Relaxed structures: Fm-3m CaS(100) on Fm-3m PbS(100)

1 cell of CaS(100) on 1 of PbS(100), with [01-1] along [011]; the film is strained by +4.6% and +4.6% in the plane and −1.6% along its normal. The learned potential PET-MAD placed the film on the substrate, for up to three pairs of terminations. DFT then relaxed up to 6 Å on each side of the interface, with the rest of the substrate held and the rest of the film rigid, and the same atoms of each slab alone.

The interface (7 Ca, 8 Pb and 15 S atoms), relaxed in r2SCAN+rVV10:
30
Lattice="4.2033 0 0 0 4.2033 0 0 0 53.76" pbc="T T F"
Pb 2.106 2.104 6.633
S 0.006 0.008 6.679
S 2.107 2.099 9.41
Pb 0.003 4.201 9.454
S 0 0 12.563
Pb 2.102 2.102 12.563
Pb 0 0 15.535
S 2.102 2.102 15.535
S 0 0 18.507
Pb 2.102 2.102 18.507
Pb 0 0 21.48
S 2.102 2.102 21.48
Pb 2.104 2.101 24.431
S 0.005 4.201 24.424
Pb 0 4.198 27.421
S 2.102 2.095 27.492
Ca 2.103 2.093 30.308
S 0.001 4.195 30.338
S 2.103 2.092 33.124
Ca 0.002 4.194 33.127
Ca 2.103 2.092 35.92
S 0.002 4.194 35.92
S 2.103 2.092 38.717
Ca 0.002 4.194 38.717
Ca 2.103 2.092 41.514
S 0.002 4.194 41.514
S 2.102 2.091 44.302
Ca 0.004 4.193 44.333
Ca 2.106 2.088 47.039
S 0.003 4.192 47.129

The strained slab of Fm-3m CaS(100) alone (7 Ca and 7 S atoms), relaxed in r2SCAN+rVV10:
14
Lattice="4.2033 0 0 0 4.2033 0 0 0 30.24" pbc="T T F"
S 0.003 4.191 6.709
Ca 2.106 2.087 6.798
S 2.103 2.091 9.535
Ca 0.003 4.19 9.505
Ca 2.105 2.091 12.323
S 0.003 4.193 12.323
S 2.105 2.091 15.12
Ca 0.003 4.193 15.12
Ca 2.105 2.091 17.917
S 0.003 4.193 17.917
S 2.103 2.09 20.705
Ca 0.006 4.192 20.736
Ca 2.107 2.087 23.442
S 0.004 4.191 23.531
